Relaxed structures from a DFT study of an interstitial O2 molecule in amorphous In-Ga oxide (In:Ga = 1:2)

They can include metastable forms and reference structures, such as a clean host or a free molecule. Learned potentials proposed many of the starting structures, and made any amorphous part.

A periodic cell (Ga48In24O110, net moment 2 μB), relaxed in r2SCAN:
182
Lattice="13.0356 0 0 0 13.0356 0 0 0 13.0356" pbc="T T T"
Ga 10.949 0.385 0.067
O 3.904 2.728 0.11
O 1.138 6.41 0.077
O 11.587 2.092 0.298
O 6.439 4.59 0.3
Ga 0.11 3.128 0.442
O 4.338 10.865 0.372
O 6.195 8.725 0.46
O 3.871 5.61 0.717
O 8.819 8.305 0.664
Ga 9.975 9.836 0.757
In 2.842 1.03 0.935
O 3.304 8.449 0.944
Ga 4.77 4.046 1.019
In 2.38 10.387 1.261
In 5.725 12.177 1.286
O 7.282 2.308 1.436
Ga 7.896 4.109 1.396
In 10.309 6.865 1.421
O 0.492 9.372 1.428
O 1.513 12.47 1.745
O 10.929 12.59 1.702
O 0.935 3.992 1.829
Ga 0.952 5.89 1.821
O 11.196 4.159 1.914
O 8.897 10.716 1.946
O 8.877 5.502 2.105
O 10.906 8.789 2.071
In 7.387 9.218 2.128
O 10.361 3.333 2.224
In 4.165 7.058 2.208
O 4.359 0.317 2.283
O 12.28 6.354 2.311
O 7.554 12.967 2.507
Ga 9.317 12.367 2.683
O 4.768 3.712 2.814
O 6.075 10.761 2.827
In 12.771 12.769 2.832
O 2.271 1.791 2.928
Ga 12.477 9.161 2.944
O 5.915 6.144 3.024
O 2.308 6.317 2.993
O 12.487 1.76 3.106
Ga 7.633 1.775 3.212
O 2.936 10.624 3.28
Ga 0.922 2.99 3.43
O 7.534 3.767 3.439
O 4.918 8.394 3.625
In 2.779 12.664 3.567
O 9.475 1.425 3.664
O 12.517 10.878 3.71
Ga 4.574 10.121 3.806
O 7.81 8.307 3.931
Ga 8.797 5.162 4.011
Ga 5.896 4.611 4.125
In 3.908 2.422 4.199
Ga 11.107 2.487 4.182
O 10.028 6.639 4.165
O 12.575 3.901 4.431
In 12.07 6.125 4.417
O 12.892 8.108 4.408
In 6.809 12.045 4.446
Ga 6.246 7.358 4.467
O 9.263 12.064 4.526
O 6.619 1.072 4.643
O 2.211 3.762 4.748
Ga 2.668 5.591 4.662
O 9.968 3.906 4.843
O 0.977 12.777 4.809
Ga 9.344 8.154 4.958
O 3.511 0.643 5.228
O 7.317 5.802 5.178
O 4.305 6.067 5.244
O 5.053 11.044 5.311
Ga 0.346 11.111 5.335
O 5.303 3.404 5.44
O 10.468 9.526 5.443
Ga 9.387 0.656 5.53
O 1.148 6.116 5.596
O 11.157 1.261 5.656
O 7.549 10.518 5.704
O 1.55 9.823 5.81
Ga 1 7.987 5.951
Ga 9.312 10.868 6.104
O 5.948 8.1 6.237
Ga 1.951 0.707 6.303
In 0.471 4.188 6.334
O 8.491 2.069 6.405
O 11.669 5.592 6.412
O 0.675 2.009 6.616
In 6.395 2.056 6.57
Ga 9.634 3.465 6.631
Ga 6.023 9.954 6.633
O 9.006 7.496 6.735
O 2.857 7.983 6.732
Ga 4.469 7.071 6.927
O 12.335 11.191 6.851
O 9.31 12.508 7.017
Ga 7.431 6.181 7.091
Ga 12.063 1.497 7.245
Ga 10.262 6.212 7.324
O 12.669 8.158 7.338
Ga 11.469 9.59 7.29
Ga 2.742 9.801 7.26
O 2.092 12.098 7.28
O 6.171 0.142 7.426
O 8.838 4.927 7.385
O 5.668 5.714 7.533
O 3.278 1.489 7.559
O 11.151 3.092 7.671
O 4.454 10.448 7.722
In 4.169 12.624 7.74
O 9.733 9.957 7.853
O 0.697 4.406 8.323
O 7.06 10.152 8.294
O 6.342 3.115 8.49
Ga 8.421 8.831 8.539
In 7.904 12.549 8.521
O 3.332 4.367 8.612
In 0.482 11.504 8.641
O 12.226 0.499 8.783
Ga 5.16 4.508 8.83
O 7.545 7.176 8.77
O 4.657 7.902 8.814
Ga 2.937 2.558 8.927
O 1.88 9.652 8.922
O 10.699 6.113 9.099
O 8.681 1.457 9.209
In 11.885 4.333 9.301
O 12.092 9.979 9.282
O 2.034 7.069 9.442
In 0.211 8.089 9.409
Ga 1.808 5.247 9.583
Ga 7.68 2.869 9.777
In 5.517 10.54 9.751
O 4.254 12.316 9.817
Ga 6.036 7.275 9.913
Ga 3.223 8.4 9.923
In 10.484 0.826 10.004
O 1.52 2.573 10.119
O 9.447 11.995 10.127
O 9.307 8.584 10.2
O 1.459 12.369 10.206
O 13.03 5.799 10.318
O 6.81 12.203 10.295
O 4.129 2.383 10.368
O 5.595 5.475 10.381
O 8.286 4.478 10.49
O 11.057 2.848 10.561
In 10.472 10.242 10.605
In 9.401 6.492 10.65
O 6.333 8.905 10.82
In 0.5 0.981 10.896
O 3.805 9.973 10.928
In 5.221 0.709 11.109
Ga 2.817 11.608 11.245
O 6.808 2.227 11.314
O 2.538 4.806 11.287
O 11.812 0.025 11.519
O 3.873 7.558 11.535
O 12.887 8.2 11.494
Ga 2.839 3 11.617
Ga 6.916 5.049 11.63
Ga 8.108 12.082 11.649
O 7.606 6.791 11.663
Ga 12.592 6.327 12.031
O 3.432 0.103 12.176
Ga 7.594 8.639 12.216
O 8.553 10.384 12.21
Ga 10.683 3.419 12.28
O 9.209 0.515 12.394
Ga 2.874 6.283 12.379
O 10.725 6.517 12.367
O 1.536 10.651 12.35
O 12.24 4.433 12.551
O 11.303 10.286 12.56
O 1.35 2.035 12.659
Ga 4.507 9.094 12.674
Ga 0.039 9.609 12.667
O 6.685 13.032 12.707
Ga 7.793 1.718 12.814
O 8.995 3.406 12.944

A periodic cell (Ga48In24O110, net moment 2 μB), relaxed in HSE06:
182
Lattice="13.0356 0 0 0 13.0356 0 0 0 13.0356" pbc="T T T"
Ga 10.951 0.393 0.074
O 3.885 2.746 0.117
O 1.13 6.394 0.086
O 11.592 2.096 0.301
O 6.445 4.574 0.287
Ga 0.111 3.138 0.417
O 6.197 8.766 0.447
O 4.309 10.871 0.366
O 3.882 5.623 0.722
O 8.815 8.305 0.673
Ga 9.983 9.821 0.738
In 2.844 1.04 0.935
Ga 4.771 4.054 1.017
O 3.312 8.471 0.991
In 2.37 10.399 1.278
In 5.704 12.164 1.274
O 7.307 2.294 1.438
Ga 7.907 4.096 1.377
In 10.309 6.866 1.413
O 0.488 9.387 1.429
O 10.941 12.605 1.711
O 0.901 3.984 1.828
Ga 0.923 5.877 1.827
O 1.512 12.489 1.755
O 11.157 4.126 1.942
O 8.915 10.713 1.923
O 8.897 5.484 2.093
O 10.918 8.782 2.052
In 7.405 9.227 2.113
O 10.355 3.289 2.21
In 4.131 7.053 2.233
O 4.352 0.308 2.259
O 12.258 6.337 2.322
O 7.566 12.953 2.508
Ga 9.328 12.351 2.683
O 4.78 3.697 2.805
O 6.08 10.753 2.802
In 12.78 12.769 2.839
O 2.269 1.812 2.916
Ga 12.474 9.171 2.943
O 5.883 6.142 3.034
O 2.286 6.299 2.992
O 12.482 1.746 3.148
Ga 7.65 1.758 3.213
O 2.956 10.663 3.276
Ga 0.901 2.989 3.429
O 7.544 3.765 3.423
O 4.897 8.391 3.632
In 2.788 12.694 3.563
O 9.48 1.426 3.685
O 12.532 10.884 3.713
Ga 4.581 10.123 3.791
O 7.804 8.302 3.911
Ga 8.801 5.157 4.005
Ga 5.915 4.593 4.101
In 3.865 2.475 4.209
Ga 11.109 2.472 4.22
O 10.016 6.638 4.172
O 12.565 3.904 4.442
In 12.055 6.14 4.42
O 12.893 8.111 4.403
In 6.829 12.022 4.423
Ga 6.241 7.361 4.454
O 9.273 12.062 4.524
O 6.704 1.036 4.679
O 2.187 3.774 4.741
Ga 2.636 5.6 4.671
O 9.961 3.898 4.844
O 0.994 12.775 4.807
Ga 9.33 8.153 4.958
O 3.497 0.69 5.211
O 7.314 5.805 5.163
O 4.267 6.06 5.256
O 5.079 11.043 5.287
Ga 0.364 11.117 5.336
O 5.326 3.384 5.415
O 10.454 9.523 5.441
Ga 9.356 0.661 5.531
O 1.123 6.121 5.603
O 11.13 1.26 5.689
O 7.552 10.5 5.683
O 1.554 9.825 5.82
Ga 0.987 7.995 5.957
Ga 9.301 10.868 6.101
O 5.931 8.101 6.219
Ga 1.954 0.719 6.304
In 0.433 4.202 6.342
O 8.489 2.076 6.437
O 11.658 5.615 6.408
O 0.668 2.015 6.602
In 6.399 2.054 6.571
Ga 9.636 3.464 6.633
Ga 6.023 9.956 6.618
O 9.007 7.498 6.734
O 2.841 7.98 6.738
O 12.352 11.191 6.849
Ga 4.456 7.073 6.904
O 9.251 12.506 7.006
Ga 7.426 6.177 7.075
Ga 12.068 1.507 7.251
Ga 10.248 6.205 7.332
O 12.671 8.178 7.349
Ga 11.47 9.604 7.282
Ga 2.749 9.789 7.266
O 2.09 12.119 7.289
O 8.831 4.93 7.362
O 6.146 0.18 7.478
O 5.663 5.732 7.534
O 3.27 1.485 7.574
O 11.166 3.111 7.662
O 4.45 10.467 7.705
O 9.738 9.966 7.837
In 4.156 12.632 7.786
O 0.7 4.397 8.323
O 7.046 10.121 8.273
O 6.344 3.131 8.496
Ga 8.429 8.828 8.513
In 7.898 12.599 8.536
O 3.343 4.367 8.638
In 0.489 11.513 8.636
O 7.549 7.176 8.744
O 12.223 0.501 8.78
Ga 5.17 4.525 8.833
O 4.638 7.912 8.805
Ga 2.948 2.563 8.937
O 1.887 9.657 8.925
O 10.676 6.064 9.103
O 8.694 1.464 9.239
In 11.893 4.325 9.307
O 12.1 10.001 9.282
In 0.237 8.136 9.405
O 2.026 7.077 9.452
Ga 1.8 5.255 9.583
In 5.532 10.524 9.741
Ga 7.67 2.869 9.793
O 4.275 12.301 9.841
Ga 6.04 7.289 9.852
Ga 3.227 8.395 9.94
In 10.502 0.824 10.006
O 1.53 2.55 10.123
O 9.349 8.572 10.149
O 9.467 12.003 10.136
O 1.463 12.344 10.218
O 13.028 5.787 10.314
O 6.829 12.171 10.288
O 4.13 2.365 10.38
O 5.607 5.512 10.375
O 8.267 4.477 10.5
O 11.053 2.848 10.552
In 10.47 10.24 10.589
In 9.43 6.506 10.662
O 6.353 8.882 10.79
In 0.532 0.958 10.909
O 3.826 9.97 10.925
In 5.222 0.694 11.119
O 6.813 2.174 11.312
O 2.531 4.801 11.286
Ga 2.832 11.597 11.265
O 11.823 0.058 11.528
O 12.921 8.2 11.483
Ga 2.841 2.996 11.613
Ga 6.922 5.09 11.63
O 3.828 7.575 11.568
Ga 8.119 12.066 11.647
O 7.663 6.795 11.689
Ga 12.601 6.328 12.019
O 3.431 0.109 12.18
Ga 7.584 8.638 12.213
O 8.566 10.36 12.185
Ga 10.683 3.404 12.27
O 9.207 0.488 12.419
Ga 2.864 6.266 12.387
O 10.746 6.547 12.37
O 1.547 10.647 12.365
O 12.221 4.434 12.547
O 11.307 10.265 12.538
O 1.351 2.036 12.656
Ga 4.485 9.097 12.698
Ga 0.048 9.606 12.663
O 6.682 12.997 12.706
Ga 7.796 1.695 12.816
O 8.999 3.385 12.933

A periodic cell (Ga48In24O110, charge -1, net moment 1 μB), relaxed in r2SCAN:
182
Lattice="13.0356 0 0 0 13.0356 0 0 0 13.0356" pbc="T T T"
Ga 10.92 0.387 0.058
O 3.931 2.732 0.125
O 1.155 6.428 0.092
O 11.546 2.083 0.286
O 6.472 4.58 0.322
O 4.327 10.897 0.322
O 6.207 8.749 0.46
Ga 0.013 3.141 0.624
O 8.842 8.289 0.63
O 3.89 5.612 0.725
Ga 10.007 9.794 0.761
In 2.858 1.052 0.98
Ga 4.81 4.051 1.036
O 3.33 8.479 0.96
In 2.379 10.408 1.256
In 5.74 12.153 1.281
O 7.283 2.306 1.42
Ga 7.991 4.089 1.406
In 10.335 6.763 1.405
O 0.5 9.368 1.424
O 11.115 4.226 1.646
O 10.934 12.585 1.692
Ga 0.977 5.894 1.839
O 1.523 12.475 1.758
O 1.029 4.015 1.871
O 8.917 10.7 1.923
O 8.743 5.621 2.118
O 10.918 8.728 2.052
In 7.423 9.185 2.128
In 4.159 7.064 2.218
O 4.366 0.282 2.286
O 12.311 6.365 2.321
O 10.286 3.495 2.362
O 7.526 12.936 2.483
Ga 9.309 12.37 2.654
O 4.778 3.684 2.827
O 6.082 10.723 2.815
In 12.772 12.79 2.831
Ga 12.478 9.135 2.933
O 2.301 1.781 2.991
O 12.535 1.803 3.003
O 5.885 6.136 3.05
O 2.318 6.342 3.026
Ga 7.605 1.763 3.185
O 2.945 10.627 3.273
O 7.54 3.75 3.444
Ga 0.953 3.009 3.463
O 9.434 1.396 3.596
In 2.791 12.661 3.594
O 4.891 8.378 3.661
O 12.51 10.873 3.677
Ga 4.578 10.11 3.802
Ga 11.051 2.582 3.964
Ga 8.802 5.16 3.995
O 7.794 8.301 3.954
Ga 5.924 4.587 4.111
O 10.04 6.632 4.178
In 3.915 2.427 4.252
O 12.587 3.925 4.417
In 12.078 6.116 4.418
O 12.898 8.108 4.417
In 6.803 12.04 4.431
Ga 6.223 7.342 4.495
O 9.261 12.051 4.494
O 6.58 1.07 4.616
Ga 2.674 5.607 4.697
O 2.23 3.775 4.783
O 0.973 12.763 4.81
O 9.952 3.929 4.86
Ga 9.338 8.134 4.967
O 7.314 5.797 5.188
O 3.517 0.63 5.275
O 4.297 6.093 5.293
O 5.051 11.043 5.302
Ga 0.326 11.091 5.307
O 10.456 9.516 5.435
Ga 9.419 0.665 5.461
O 11.161 1.32 5.519
O 5.317 3.418 5.461
O 1.155 6.119 5.636
O 7.544 10.537 5.708
O 1.547 9.831 5.798
Ga 1.011 7.994 5.965
Ga 9.315 10.875 6.085
Ga 1.938 0.691 6.323
In 0.44 4.183 6.35
O 5.947 8.106 6.256
O 8.498 2.047 6.371
O 11.684 5.595 6.426
O 0.663 1.998 6.568
In 6.417 2.053 6.561
Ga 9.644 3.441 6.615
Ga 6.02 9.961 6.635
O 9.014 7.483 6.754
O 2.858 8.025 6.756
O 12.316 11.179 6.818
Ga 4.464 7.093 6.96
O 9.33 12.526 6.974
Ga 12.031 1.474 7.137
Ga 7.42 6.143 7.105
Ga 10.257 6.176 7.332
O 12.672 8.167 7.345
Ga 11.46 9.585 7.287
Ga 2.714 9.855 7.275
O 2.087 12.073 7.298
O 6.177 0.149 7.427
O 8.831 4.896 7.389
O 3.218 1.478 7.616
O 5.655 5.709 7.563
O 11.16 3.069 7.653
O 4.453 10.474 7.728
O 9.726 9.969 7.841
In 4.173 12.644 7.757
O 7.061 10.122 8.286
O 0.718 4.312 8.352
O 6.341 3.108 8.485
Ga 8.429 8.805 8.508
In 7.945 12.583 8.503
O 3.318 4.351 8.631
In 0.406 11.575 8.633
O 12.166 0.446 8.653
O 7.546 7.154 8.773
O 4.671 7.907 8.828
Ga 5.147 4.488 8.853
O 1.877 9.66 8.946
Ga 2.883 2.555 8.983
O 10.694 6.063 9.101
O 8.709 1.477 9.19
In 11.896 4.293 9.326
O 12.08 9.997 9.28
O 2.047 7.071 9.416
In 0.225 8.114 9.411
Ga 1.805 5.257 9.581
In 5.537 10.545 9.744
Ga 7.694 2.875 9.764
O 4.258 12.327 9.84
Ga 6.048 7.263 9.929
Ga 3.225 8.408 9.914
In 10.546 0.868 9.968
O 9.477 12.037 10.119
O 1.512 2.522 10.235
O 9.328 8.562 10.167
O 1.441 12.358 10.206
O 0.005 5.818 10.278
O 6.828 12.211 10.255
O 4.124 2.417 10.394
O 5.575 5.468 10.403
O 8.251 4.5 10.463
O 10.97 2.893 10.576
In 9.392 6.47 10.637
In 10.446 10.249 10.599
O 6.326 8.907 10.827
O 3.816 9.977 10.913
In 5.192 0.732 11.127
In 0.631 0.909 11.164
Ga 2.82 11.594 11.228
O 6.809 2.225 11.292
O 2.538 4.822 11.291
O 11.825 0.039 11.519
O 3.86 7.573 11.543
O 12.891 8.177 11.495
Ga 6.911 5.04 11.647
O 7.59 6.796 11.644
Ga 8.104 12.095 11.624
Ga 2.826 3.026 11.669
Ga 12.622 6.28 12.018
O 3.318 0.152 12.149
Ga 7.602 8.645 12.209
O 8.558 10.388 12.161
Ga 10.702 3.483 12.332
O 10.737 6.431 12.341
O 1.529 10.65 12.345
O 9.178 0.494 12.418
Ga 2.885 6.285 12.39
O 12.355 4.38 12.47
O 11.308 10.269 12.55
Ga 4.517 9.106 12.667
Ga 0.043 9.587 12.663
O 6.643 13.033 12.677
Ga 7.796 1.741 12.793
O 1.327 2.071 12.823
O 8.971 3.425 12.896

A periodic cell (Ga48In24O110, charge -1, net moment 1 μB), relaxed in HSE06:
182
Lattice="13.0356 0 0 0 13.0356 0 0 0 13.0356" pbc="T T T"
Ga 10.932 0.386 0.063
O 3.921 2.747 0.13
O 1.146 6.411 0.099
O 11.566 2.077 0.294
O 6.481 4.564 0.309
O 4.297 10.907 0.326
O 6.207 8.793 0.445
Ga 0.026 3.154 0.583
O 8.832 8.297 0.648
O 3.902 5.625 0.727
Ga 10.011 9.789 0.745
In 2.859 1.065 0.98
Ga 4.814 4.06 1.033
O 3.337 8.501 1.006
In 2.367 10.421 1.274
In 5.723 12.146 1.275
O 7.294 2.289 1.419
Ga 8.002 4.07 1.395
In 10.332 6.777 1.404
O 0.495 9.381 1.423
O 11.098 4.185 1.652
O 10.944 12.596 1.701
Ga 0.944 5.888 1.844
O 1.519 12.493 1.766
O 0.991 4.012 1.87
O 8.928 10.708 1.9
O 10.926 8.733 2.039
O 8.768 5.6 2.105
In 7.436 9.204 2.114
In 4.127 7.058 2.241
O 4.359 0.282 2.264
O 12.287 6.362 2.331
O 10.289 3.472 2.362
O 7.527 12.922 2.483
Ga 9.315 12.367 2.656
O 4.783 3.677 2.818
O 6.081 10.718 2.797
In 12.779 12.788 2.838
Ga 12.476 9.144 2.933
O 2.294 1.804 2.973
O 2.294 6.325 3.023
O 12.524 1.782 3.061
O 5.857 6.137 3.057
Ga 7.609 1.747 3.184
O 2.959 10.666 3.272
O 7.543 3.748 3.426
Ga 0.922 3.008 3.461
O 9.43 1.39 3.606
In 2.797 12.693 3.587
O 4.873 8.376 3.664
O 12.53 10.876 3.682
Ga 4.579 10.111 3.791
O 7.791 8.302 3.932
Ga 11.035 2.572 3.982
Ga 8.803 5.157 3.987
Ga 5.934 4.576 4.091
O 10.027 6.634 4.181
In 3.87 2.48 4.255
O 12.572 3.938 4.425
In 12.062 6.13 4.42
O 12.898 8.111 4.414
In 6.817 12.019 4.415
Ga 6.224 7.35 4.477
O 9.263 12.051 4.494
O 6.648 1.036 4.645
Ga 2.638 5.613 4.702
O 2.201 3.785 4.773
O 0.99 12.762 4.809
O 9.937 3.922 4.861
Ga 9.326 8.135 4.966
O 7.31 5.802 5.173
O 3.502 0.68 5.254
O 4.26 6.079 5.298
O 5.071 11.037 5.284
Ga 0.348 11.098 5.309
O 5.334 3.399 5.435
O 10.441 9.516 5.434
Ga 9.387 0.669 5.464
O 11.125 1.332 5.546
O 1.129 6.124 5.641
O 7.544 10.523 5.692
O 1.553 9.833 5.815
Ga 0.997 8 5.971
Ga 9.302 10.875 6.086
O 5.929 8.104 6.234
Ga 1.944 0.704 6.323
O 8.491 2.051 6.399
In 0.399 4.196 6.356
O 11.67 5.617 6.421
O 0.658 2.004 6.56
In 6.413 2.051 6.561
Ga 9.643 3.438 6.615
Ga 6.018 9.956 6.622
O 9.017 7.485 6.754
O 2.843 8.017 6.759
O 12.33 11.18 6.813
Ga 4.451 7.089 6.934
O 9.278 12.524 6.968
Ga 12.031 1.488 7.135
Ga 7.414 6.136 7.088
Ga 10.242 6.167 7.342
Ga 11.462 9.601 7.28
Ga 2.724 9.837 7.285
O 2.081 12.098 7.31
O 8.822 4.897 7.367
O 12.675 8.188 7.357
O 6.152 0.187 7.478
O 3.219 1.472 7.628
O 11.17 3.089 7.646
O 5.649 5.722 7.56
O 4.449 10.491 7.717
O 9.731 9.975 7.828
In 4.16 12.648 7.808
O 0.716 4.311 8.349
O 7.044 10.073 8.264
O 6.347 3.125 8.492
Ga 8.44 8.794 8.481
In 7.942 12.642 8.517
O 12.156 0.445 8.638
In 0.404 11.6 8.625
O 3.329 4.35 8.656
O 7.553 7.146 8.749
O 4.651 7.91 8.815
Ga 5.157 4.505 8.856
Ga 2.899 2.557 8.991
O 1.898 9.655 8.956
O 10.671 6.011 9.107
O 8.727 1.488 9.22
In 11.903 4.283 9.335
O 12.093 10.024 9.279
O 2.038 7.074 9.431
In 0.254 8.161 9.407
Ga 1.794 5.261 9.582
In 5.559 10.526 9.736
Ga 7.686 2.877 9.782
Ga 6.052 7.274 9.864
Ga 3.229 8.401 9.929
O 4.285 12.313 9.869
In 10.568 0.861 9.973
O 9.376 8.546 10.113
O 9.503 12.043 10.13
O 1.527 2.498 10.234
O 6.857 12.169 10.243
O 1.448 12.33 10.214
O 0.001 5.804 10.278
O 4.131 2.4 10.404
O 5.593 5.504 10.396
O 8.245 4.494 10.487
O 10.983 2.879 10.572
In 10.447 10.243 10.581
In 9.425 6.482 10.654
O 6.352 8.877 10.795
O 3.846 9.974 10.916
In 5.191 0.72 11.142
In 0.675 0.885 11.177
Ga 2.836 11.579 11.247
O 6.819 2.168 11.289
O 2.534 4.816 11.29
O 11.849 0.068 11.528
O 12.926 8.183 11.481
O 3.814 7.592 11.575
Ga 8.12 12.075 11.62
Ga 2.835 3.023 11.663
Ga 6.92 5.084 11.65
O 7.654 6.799 11.676
Ga 12.627 6.288 12.007
O 8.572 10.361 12.133
O 3.309 0.159 12.151
Ga 7.592 8.641 12.209
Ga 10.704 3.448 12.328
O 9.18 0.463 12.446
Ga 2.874 6.27 12.397
O 10.759 6.479 12.353
O 1.541 10.646 12.358
O 12.327 4.386 12.463
O 11.311 10.25 12.529
Ga 4.493 9.113 12.693
Ga 0.051 9.587 12.658
O 6.64 12.994 12.671
Ga 7.802 1.715 12.796
O 1.337 2.076 12.813
O 8.98 3.387 12.897

A periodic cell (Ga48In24O110, charge -2), relaxed in r2SCAN:
182
Lattice="13.0356 0 0 0 13.0356 0 0 0 13.0356" pbc="T T T"
Ga 10.936 0.444 0.07
O 3.959 2.765 0.123
O 1.201 6.472 0.099
O 11.631 2.107 0.286
O 6.52 4.591 0.338
O 4.348 10.913 0.353
O 6.228 8.768 0.465
Ga 0.073 3.201 0.569
O 8.865 8.296 0.61
O 3.926 5.631 0.727
Ga 10.043 9.768 0.776
In 2.881 1.086 0.984
Ga 4.867 4.072 1.035
O 3.345 8.507 0.979
O 10.948 4.388 1.349
In 2.394 10.443 1.267
In 5.76 12.18 1.286
O 7.305 2.324 1.423
Ga 8.124 4.077 1.424
In 10.385 6.673 1.433
O 0.514 9.413 1.433
O 10.943 12.627 1.697
Ga 1.014 5.933 1.846
O 1.525 12.514 1.772
O 1.024 4.052 1.869
O 8.946 10.697 1.92
O 8.639 5.729 2.13
O 10.934 8.704 2.057
In 7.453 9.177 2.131
O 10.122 3.578 2.244
In 4.172 7.083 2.229
O 4.377 0.305 2.294
O 12.394 6.474 2.354
O 7.547 12.948 2.485
Ga 9.325 12.37 2.644
O 4.801 3.685 2.822
O 6.114 10.739 2.813
Ga 12.49 9.142 2.934
In 12.769 12.847 2.85
O 2.288 1.817 2.991
O 12.508 1.861 3.016
O 2.35 6.355 3.046
O 5.867 6.148 3.083
Ga 7.614 1.784 3.182
O 2.966 10.659 3.28
Ga 0.934 3.052 3.467
O 7.56 3.753 3.475
O 9.441 1.439 3.594
In 2.792 12.693 3.598
O 4.914 8.405 3.661
O 12.513 10.903 3.669
Ga 10.966 2.708 3.803
Ga 4.604 10.138 3.796
Ga 8.824 5.187 3.968
O 7.802 8.327 3.976
Ga 5.958 4.583 4.099
O 10.068 6.661 4.162
In 3.9 2.47 4.256
O 12.591 4.004 4.395
In 12.112 6.175 4.424
In 6.824 12.065 4.429
Ga 6.228 7.357 4.515
O 12.917 8.174 4.456
O 9.293 12.083 4.487
O 6.588 1.091 4.612
Ga 2.68 5.636 4.731
O 2.228 3.806 4.789
O 0.972 12.794 4.817
O 9.965 3.974 4.865
Ga 9.358 8.147 4.972
O 7.33 5.826 5.196
O 3.514 0.666 5.276
O 4.288 6.147 5.337
Ga 0.318 11.116 5.303
O 5.069 11.074 5.298
O 10.467 9.539 5.442
Ga 9.459 0.706 5.45
O 11.17 1.386 5.527
O 5.317 3.449 5.462
O 1.166 6.16 5.667
O 7.561 10.574 5.711
O 1.56 9.883 5.811
Ga 1.037 8.038 5.99
Ga 9.334 10.907 6.082
Ga 1.938 0.728 6.329
O 5.955 8.147 6.265
O 8.512 2.073 6.369
In 0.387 4.218 6.365
O 11.696 5.649 6.426
O 0.668 2.033 6.588
In 6.435 2.088 6.551
Ga 9.677 3.455 6.609
Ga 6.035 9.998 6.637
O 9.04 7.5 6.762
O 2.872 8.087 6.783
O 12.322 11.217 6.827
Ga 4.476 7.141 6.986
O 9.343 12.558 6.964
Ga 12.025 1.507 7.144
Ga 7.438 6.156 7.109
Ga 11.474 9.62 7.305
Ga 2.72 9.919 7.293
O 2.096 12.116 7.317
O 6.193 0.187 7.429
O 8.841 4.904 7.389
Ga 10.266 6.179 7.354
O 12.697 8.214 7.366
O 3.227 1.519 7.612
O 5.671 5.748 7.579
O 11.187 3.12 7.675
O 4.47 10.522 7.731
O 9.738 10.003 7.845
In 4.188 12.692 7.763
O 7.077 10.148 8.286
O 0.72 4.351 8.365
O 6.336 3.134 8.48
Ga 8.448 8.829 8.508
In 7.972 12.628 8.502
O 3.33 4.391 8.628
O 12.168 0.501 8.685
In 0.406 11.624 8.651
O 7.564 7.183 8.771
O 4.704 7.954 8.845
Ga 5.16 4.525 8.863
Ga 2.879 2.599 8.976
O 1.893 9.715 8.969
O 10.701 6.055 9.117
O 8.723 1.526 9.181
O 12.091 10.04 9.297
In 11.925 4.303 9.411
O 2.091 7.119 9.408
In 0.251 8.149 9.427
Ga 1.824 5.307 9.569
In 5.558 10.578 9.744
Ga 7.697 2.916 9.757
O 4.267 12.36 9.84
Ga 6.082 7.288 9.948
Ga 3.254 8.453 9.927
In 10.542 0.948 10.018
O 9.491 12.089 10.119
O 1.505 2.569 10.221
O 0.032 5.918 10.243
O 9.36 8.583 10.16
O 6.842 12.248 10.247
O 1.45 12.415 10.221
O 4.115 2.438 10.388
O 8.224 4.552 10.425
O 5.574 5.497 10.42
In 9.408 6.488 10.647
In 10.445 10.293 10.611
O 10.967 2.95 10.671
O 6.349 8.947 10.831
O 3.838 10.019 10.929
In 5.206 0.761 11.127
In 0.597 0.974 11.142
Ga 2.83 11.637 11.23
O 6.808 2.238 11.272
O 2.554 4.856 11.283
O 11.828 0.053 11.53
O 12.928 8.218 11.511
O 7.588 6.83 11.625
O 3.884 7.612 11.557
Ga 8.116 12.133 11.625
Ga 2.841 3.058 11.668
Ga 6.925 5.06 11.666
Ga 12.672 6.314 12.01
O 8.571 10.421 12.14
O 3.374 0.16 12.174
Ga 7.623 8.677 12.212
O 10.775 6.422 12.324
O 9.195 0.533 12.419
O 12.493 4.403 12.357
Ga 2.922 6.306 12.392
O 1.549 10.691 12.353
Ga 10.732 3.607 12.506
O 11.321 10.288 12.56
O 6.661 0.018 12.678
Ga 4.535 9.134 12.688
Ga 0.061 9.628 12.672
Ga 7.811 1.791 12.779
O 1.382 2.1 12.798
O 8.922 3.444 12.81
